Relaxed crystal structures

Co7Pt24Si (Pm-3m), relaxed in r2SCAN:
{"group": "Pm-3m", "cell": {"a": 7.743}, "sites": [["Si", "1a", 0, 0, 0], ["Co", "3d", 0.5, 0, 0], ["Co", "3c", 0, 0.5, 0.5], ["Co", "1b", 0.5, 0.5, 0.5], ["Pt", "12i", 0, 0.2495, 0.2495], ["Pt", "12j", 0.5, 0.2502, 0.2502]]}

Co7IrPt24 (Pm-3m), relaxed in r2SCAN:
{"group": "Pm-3m", "cell": {"a": 7.753}, "sites": [["Ir", "1a", 0, 0, 0], ["Co", "3d", 0.5, 0, 0], ["Co", "3c", 0, 0.5, 0.5], ["Co", "1b", 0.5, 0.5, 0.5], ["Pt", "12i", 0, 0.2512, 0.2512], ["Pt", "12j", 0.5, 0.2508, 0.2508]]}

Co7OsPt24 (Pm-3m), relaxed in r2SCAN:
{"group": "Pm-3m", "cell": {"a": 7.755}, "sites": [["Os", "1a", 0, 0, 0], ["Co", "3d", 0.5, 0, 0], ["Co", "3c", 0, 0.5, 0.5], ["Co", "1b", 0.5, 0.5, 0.5], ["Pt", "12i", 0, 0.2496, 0.2496], ["Pt", "12j", 0.5, 0.2506, 0.2506]]}

CoIr4 (P63/mmc), relaxed in r2SCAN:
{"group": "P6_3/mmc", "cell": {"a": 2.698, "c": 21.66}, "sites": [["Co", "2c", "1/3", "2/3", 0.25], ["Ir", "4e", 0, 0, 0.345], ["Ir", "4f", "1/3", "2/3", 0.551]]}

Co8IrPt23 (P4/mmm), relaxed in r2SCAN:
{"group": "P4/mmm", "cell": {"a": 7.698, "c": 7.721}, "sites": [["Ir", "1a", 0, 0, 0], ["Pt", "2f", 0, 0.5, 0], ["Pt", "1c", 0.5, 0.5, 0], ["Pt", "4j", 0.2481, 0.2481, 0], ["Pt", "8s", 0.2487, 0, 0.2676], ["Pt", "8t", 0.25, 0.5, 0.2684], ["Co", "1b", 0, 0, 0.5], ["Co", "2e", 0, 0.5, 0.5], ["Co", "1d", 0.5, 0.5, 0.5], ["Co", "4k", 0.2501, 0.2501, 0.5]]}

Co15IrPt56 (Cm), relaxed in r2SCAN:
{"group": "Cm", "cell": {"a": 9.498, "b": 16.446, "c": 13.467, "beta": 89.97}, "sites": [["Co", "2a", 0.0004, 0, -0.0033], ["Co", "4b", 0.0005, 0.3332, -0.0027], ["Co", "2a", 0.5, 0, 0], ["Co", "4b", 0.2512, 0.2507, 0.0001], ["Pt", "4b", 0.4983, 0.3296, 0.0012], ["Pt", "4b", 0.2589, 0.0839, 0.0008], ["Pt", "4b", 0.7457, 0.0869, 0.0017], ["Co", "2a", 0.3366, 0, 0.1568], ["Co", "4b", 0.3332, 0.3313, 0.1585], ["Pt", "2a", 0.833, 0, 0.1614], ["Pt", "4b", 0.5871, 0.2487, 0.1606], ["Pt", "4b", 0.8342, 0.3307, 0.1604], ["Pt", "4b", 0.5795, 0.0822, 0.1605], ["Pt", "4b", 0.0849, 0.0835, 0.161], ["Co", "2a", 0.6672, 0, 0.3285], ["Co", "4b", 0.6672, 0.3332, 0.3283], ["Pt", "2a", 0.1678, 0, 0.3258], ["Pt", "4b", 0.9162, 0.2505, 0.3268], ["Pt", "4b", 0.1669, 0.333, 0.3265], ["Pt", "4b", 0.9171, 0.0836, 0.3252], ["Pt", "4b", 0.4182, 0.0829, 0.3267], ["Co", "2a", 0.0004, 0, 0.4938], ["Co", "4b", 0.0011, 0.3329, 0.4947], ["Pt", "2a", 0.5009, 0, 0.4922], ["Pt", "4b", 0.2502, 0.2493, 0.491], ["Pt", "4b", 0.5018, 0.3336, 0.4903], ["Pt", "4b", 0.2505, 0.0834, 0.4916], ["Pt", "4b", 0.7501, 0.0827, 0.4904], ["Ir", "2a", 0.3338, 0, 0.6617], ["Pt", "4b", 0.3338, 0.3334, 0.6627], ["Pt", "2a", 0.8345, 0, 0.6599], ["Pt", "4b", 0.5836, 0.2494, 0.6598], ["Pt", "4b", 0.8345, 0.3339, 0.6599], ["Pt", "4b", 0.5819, 0.0832, 0.6599], ["Pt", "4b", 0.0846, 0.0825, 0.6597], ["Pt", "2a", 0.6661, 0, 0.8366], ["Pt", "4b", 0.6668, 0.3327, 0.8357], ["Pt", "2a", 0.1674, 0, 0.8334], ["Pt", "4b", 0.9149, 0.2511, 0.8369], ["Pt", "4b", 0.1658, 0.3322, 0.8368], ["Pt", "4b", 0.9173, 0.083, 0.8355], ["Pt", "4b", 0.4187, 0.0829, 0.8347]]}

Co15IrPt56 (P-31m), relaxed in r2SCAN:
{"group": "P-31m", "cell": {"a": 9.506, "c": 13.453}, "sites": [["Ir", "1a", 0, 0, 0], ["Pt", "2c", "1/3", "2/3", 0], ["Pt", "3f", 0.5, 0, 0], ["Pt", "6i", 0.1659, 0.8341, 0], ["Co", "6k", 0.3341, 0, 0.1687], ["Pt", "6k", 0.8331, 0, 0.1688], ["Pt", "12l", 0.3331, 0.4984, 0.1703], ["Co", "6k", 0.6668, 0, 0.3325], ["Pt", "6k", 0.1665, 0, 0.3348], ["Pt", "12l", 0.6669, 0.5001, 0.3352], ["Co", "1b", 0, 0, 0.5], ["Co", "2d", "1/3", "2/3", 0.5], ["Pt", "3g", 0.5, 0, 0.5], ["Pt", "6j", 0.1665, 0.8335, 0.5]]}

Co15IrPt56 (C2/m), relaxed in r2SCAN:
{"group": "C2/m", "cell": {"a": 9.506, "b": 16.459, "c": 13.454, "beta": 89.94}, "sites": [["Pt", "2a", 0, 0, 0], ["Pt", "4g", 0, 0.3333, 0], ["Pt", "2b", 0, 0.5, 0], ["Pt", "4e", 0.25, 0.25, 0], ["Pt", "4g", 0, 0.1666, 0], ["Pt", "8j", 0.2501, 0.0833, -0.0001], ["Co", "4i", 0.3331, 0, 0.1687], ["Co", "8j", 0.3333, 0.3332, 0.1684], ["Pt", "4i", 0.8317, 0, 0.1707], ["Pt", "8j", 0.584, 0.2507, 0.1703], ["Pt", "8j", 0.8321, 0.3336, 0.1706], ["Pt", "8j", 0.5835, 0.0826, 0.1706], ["Pt", "8j", 0.0838, 0.0839, 0.1705], ["Co", "4i", 0.6657, 0, 0.3332], ["Co", "8j", 0.6669, 0.3336, 0.3325], ["Pt", "4i", 0.1668, 0, 0.3354], ["Pt", "8j", 0.9169, 0.2502, 0.3355], ["Pt", "8j", 0.1671, 0.3329, 0.335], ["Pt", "8j", 0.9165, 0.0833, 0.3355], ["Pt", "8j", 0.4181, 0.083, 0.3365], ["Co", "2c", 0, 0, 0.5], ["Co", "4h", 0, 0.334, 0.5], ["Ir", "2d", 0, 0.5, 0.5], ["Pt", "4f", 0.25, 0.25, 0.5], ["Pt", "4h", 0, 0.1665, 0.5], ["Pt", "8j", 0.2522, 0.0831, 0.5006]]}
